Relaxed structures: Fm-3m CaTe(100) on F-43m SiC(110)

2 cells of CaTe(100) on 3 of SiC(110), with [011] along [001]; the film is strained by +2.6% and −3.3% in the plane and +0.3% along its normal. The learned potential PET-MAD placed the film on the substrate, for up to three pairs of terminations. DFT then relaxed up to 6 Å on each side of the interface, with the rest of the substrate held and the rest of the film rigid, and the same atoms of each slab alone.

The interface (36 C, 12 Ca, 36 Si and 12 Te atoms), relaxed in r2SCAN+rVV10:
96
Lattice="0 4.3503 0 -9.2285 0 0 0 0 50.4" pbc="T T F"
C -6.155 1.129 7.558
C -3.079 1.129 7.558
C -0.002 1.129 7.558
Si -7.694 1.952 7.795
Si -4.618 1.952 7.795
Si -1.542 1.952 7.795
Si -6.154 0.003 9.027
Si -3.077 0.003 9.027
Si -0.001 0.003 9.027
C -7.692 3.291 9.065
C -4.616 3.291 9.065
C -1.54 3.291 9.065
C -6.154 1.085 10.609
C -3.078 1.085 10.609
C -0.002 1.085 10.609
Si -7.692 2.173 10.635
Si -4.616 2.173 10.635
Si -1.539 2.173 10.635
Si -6.153 0.003 12.15
Si -3.077 0.003 12.15
Si -0.001 0.003 12.15
C -7.692 3.267 12.154
C -4.616 3.267 12.154
C -1.54 3.267 12.154
C -6.152 1.088 13.688
C -3.076 1.088 13.688
C 0 1.088 13.688
Si -7.69 2.175 13.688
Si -4.614 2.175 13.688
Si -1.538 2.175 13.688
Si -6.152 0 15.226
Si -3.076 0 15.226
Si 0 0 15.226
C -7.69 3.263 15.226
C -4.614 3.263 15.226
C -1.538 3.263 15.226
C -6.152 1.088 16.764
C -3.076 1.088 16.764
C 0 1.088 16.764
Si -7.69 2.175 16.764
Si -4.614 2.175 16.764
Si -1.538 2.175 16.764
Si -6.152 0 18.303
Si -3.076 0 18.303
Si 0 0 18.303
C -7.69 3.263 18.303
C -4.614 3.263 18.303
C -1.538 3.263 18.303
C -3.076 1.1 19.819
Si -4.627 2.176 19.835
Si -1.525 2.176 19.835
C -9.222 1.086 19.854
C -6.159 1.087 19.854
Si -7.69 2.184 19.861
Si -3.076 4.332 21.309
Si -9.219 0.002 21.404
Si -6.161 0.002 21.404
C -7.69 3.253 21.419
C -4.625 3.26 21.361
C -1.527 3.26 21.36
C -3.076 1.125 22.831
Si -4.619 2.173 22.92
Si -1.533 2.173 22.92
C -6.151 1.102 22.983
C -0.001 1.102 22.983
Si -7.69 2.192 23.024
Si -3.076 4.143 24.033
C -4.555 3.258 24.413
C -1.596 3.258 24.413
Si -6.107 4.227 24.425
Si -0.044 4.227 24.425
C -7.69 3.305 24.526
Ca -3.074 2.807 26.602
Te -5.475 0.768 26.914
Te -0.674 0.767 26.914
Ca -7.689 2.91 26.991
Te -3.075 2.79 29.97
Ca -5.383 0.617 30.091
Ca -0.765 0.617 30.091
Te -7.689 2.805 30.145
Te -5.382 0.625 33.25
Te -0.767 0.625 33.25
Ca -7.689 2.8 33.25
Ca -3.075 2.8 33.25
Ca -5.382 0.625 36.44
Ca -0.767 0.625 36.44
Te -7.689 2.8 36.44
Te -3.075 2.8 36.44
Te -5.379 0.626 39.594
Te -0.764 0.626 39.594
Ca -7.682 2.803 39.647
Ca -3.068 2.803 39.647
Ca -5.378 0.627 42.691
Ca -0.763 0.627 42.691
Te -7.686 2.802 42.858
Te -3.071 2.802 42.858

The strained slab of Fm-3m CaTe(100) alone (12 Ca and 12 Te atoms), relaxed in r2SCAN+rVV10:
24
Lattice="0 4.3503 0 -9.2285 0 0 0 0 30.24" pbc="T T F"
Te -5.383 0.629 7.109
Te -0.767 0.63 7.108
Ca -7.693 2.804 7.278
Ca -3.077 2.805 7.278
Ca -5.382 0.627 10.314
Ca -0.768 0.629 10.314
Te -7.69 2.804 10.369
Te -3.075 2.804 10.371
Te -5.382 0.629 13.524
Te -0.768 0.629 13.524
Ca -7.689 2.804 13.524
Ca -3.075 2.804 13.524
Ca -5.382 0.629 16.714
Ca -0.768 0.629 16.714
Te -7.689 2.804 16.714
Te -3.075 2.804 16.714
Te -5.379 0.63 19.868
Te -0.765 0.63 19.868
Ca -7.683 2.807 19.92
Ca -3.069 2.807 19.92
Ca -5.378 0.631 22.965
Ca -0.764 0.631 22.965
Te -7.686 2.806 23.132
Te -3.072 2.806 23.132
